Relaxed crystal structures

CaYCu2Sn2 (P3m1), relaxed in r2SCAN:
{"group": "P3m1", "cell": {"a": 4.51, "c": 7.573}, "sites": [["Y", "1a", 0, 0, 0], ["Ca", "1a", 0, 0, 0.4987], ["Cu", "1b", "1/3", "2/3", 0.8197], ["Sn", "1b", "1/3", "2/3", 0.2221], ["Cu", "1c", "2/3", "1/3", 0.2719], ["Sn", "1c", "2/3", "1/3", 0.7452]]}

LaYCu2Sn2 (P3m1), relaxed in r2SCAN:
{"group": "P3m1", "cell": {"a": 4.544, "c": 7.776}, "sites": [["Y", "1a", 0, 0, 0], ["La", "1a", 0, 0, 0.5023], ["Cu", "1b", "1/3", "2/3", 0.829], ["Sn", "1b", "1/3", "2/3", 0.2189], ["Cu", "1c", "2/3", "1/3", 0.2588], ["Sn", "1c", "2/3", "1/3", 0.7503]]}

RhSn (P6/mmm), relaxed in PBEsol:
{"group": "P6/mmm", "cell": {"a": 5.552, "c": 4.295}, "sites": [["Rh", "3f", 0.5, 0, 0], ["Sn", "1a", 0, 0, 0], ["Sn", "2d", "1/3", "2/3", 0.5]]}

RhSn (P-62m), relaxed in r2SCAN:
{"group": "P-62m", "cell": {"a": 5.61, "c": 4.287}, "sites": [["Rh", "3f", 0.4642, 0, 0], ["Sn", "1a", 0, 0, 0], ["Sn", "2d", "1/3", "2/3", 0.5]]}

Rh3Sn2Sb (P-62m), relaxed in PBEsol:
{"group": "P-62m", "cell": {"a": 5.572, "c": 4.293}, "sites": [["Rh", "3f", 0.4557, 0, 0], ["Sb", "1a", 0, 0, 0], ["Sn", "2d", "1/3", "2/3", 0.5]]}

Y4PtAu3Sn4 (P-43m), relaxed in PBEsol:
{"group": "P-43m", "cell": {"a": 6.626}, "sites": [["Pt", "1a", 0, 0, 0], ["Au", "3c", 0, 0.5, 0.5], ["Y", "4e", 0.2474, 0.2474, 0.2474], ["Sn", "4e", 0.7534, 0.7534, 0.7534]]}

Hf4Ni3CuSn4 (P-43m), relaxed in r2SCAN:
{"group": "P-43m", "cell": {"a": 6.097}, "sites": [["Cu", "1a", 0, 0, 0], ["Ni", "3c", 0, 0.5, 0.5], ["Hf", "4e", 0.2546, 0.2546, 0.2546], ["Sn", "4e", 0.75, 0.75, 0.75]]}

Lu4Cu3ZnSn4 (P-43m), relaxed in r2SCAN:
{"group": "P-43m", "cell": {"a": 6.368}, "sites": [["Zn", "1a", 0, 0, 0], ["Cu", "3c", 0, 0.5, 0.5], ["Lu", "4e", 0.2543, 0.2543, 0.2543], ["Sn", "4e", 0.7477, 0.7477, 0.7477]]}

Lu3HfCu4Sn4 (P-43m), relaxed in r2SCAN:
{"group": "P-43m", "cell": {"a": 6.287}, "sites": [["Hf", "1a", 0, 0, 0], ["Lu", "3c", 0, 0.5, 0.5], ["Cu", "4e", 0.245, 0.245, 0.245], ["Sn", "1b", 0.5, 0.5, 0.5], ["Sn", "3d", 0.5, 0, 0]]}

Lu3PtAu2Sn3 (Imm2), relaxed in PBEsol:
{"group": "Imm2", "cell": {"a": 4.617, "b": 13.863, "c": 6.542}, "sites": [["Pt", "2a", 0, 0, 0], ["Au", "4d", 0, 0.3336, -0.002], ["Lu", "4d", 0, 0.1646, 0.2457], ["Lu", "2b", 0, 0.5, 0.2538], ["Sn", "4d", 0, 0.1641, 0.7517], ["Sn", "2b", 0, 0.5, 0.7423]]}

Lu3MgCu4Sn4 (P-43m), relaxed in r2SCAN:
{"group": "P-43m", "cell": {"a": 6.319}, "sites": [["Mg", "1a", 0, 0, 0], ["Lu", "3c", 0, 0.5, 0.5], ["Cu", "4e", 0.2462, 0.2462, 0.2462], ["Sn", "1b", 0.5, 0.5, 0.5], ["Sn", "3d", 0.5, 0, 0]]}

Lu4Cu3ZnSn4 (P3m1), relaxed in r2SCAN:
{"group": "P3m1", "cell": {"a": 4.505, "c": 14.073}, "sites": [["Lu", "1a", 0, 0, 0], ["Lu", "1a", 0, 0, 0.2581], ["Lu", "1a", 0, 0, 0.5051], ["Lu", "1a", 0, 0, 0.7533], ["Zn", "1c", "2/3", "1/3", 0.1633], ["Cu", "1b", "1/3", "2/3", 0.4178], ["Cu", "1c", "2/3", "1/3", 0.6691], ["Cu", "1b", "1/3", "2/3", 0.9177], ["Sn", "1b", "1/3", "2/3", 0.1189], ["Sn", "1c", "2/3", "1/3", 0.3743], ["Sn", "1b", "1/3", "2/3", 0.6201], ["Sn", "1c", "2/3", "1/3", 0.87]]}

Lu4Cu3ZnSn4 (P63/mmc), relaxed in r2SCAN:
{"group": "P6_3/mmc", "cell": {"a": 4.467, "c": 59.59}, "sites": [["Lu", "2a", 0, 0, 0], ["Sn", "4f", "1/3", "2/3", 0.0308], ["Cu", "4e", 0, 0, 0.0465], ["Lu", "4f", "2/3", "1/3", 0.0618], ["Sn", "4e", 0, 0, 0.0926], ["Cu", "4f", "2/3", "1/3", 0.1081], ["Lu", "4f", "1/3", "2/3", 0.1234], ["Sn", "4f", "2/3", "1/3", 0.1543], ["Cu", "4f", "1/3", "2/3", 0.1693], ["Lu", "4e", 0, 0, 0.1855], ["Sn", "4f", "1/3", "2/3", 0.215], ["Zn", "4f", "2/3", "1/3", 0.2277], ["Lu", "2b", 0, 0, 0.25]]}
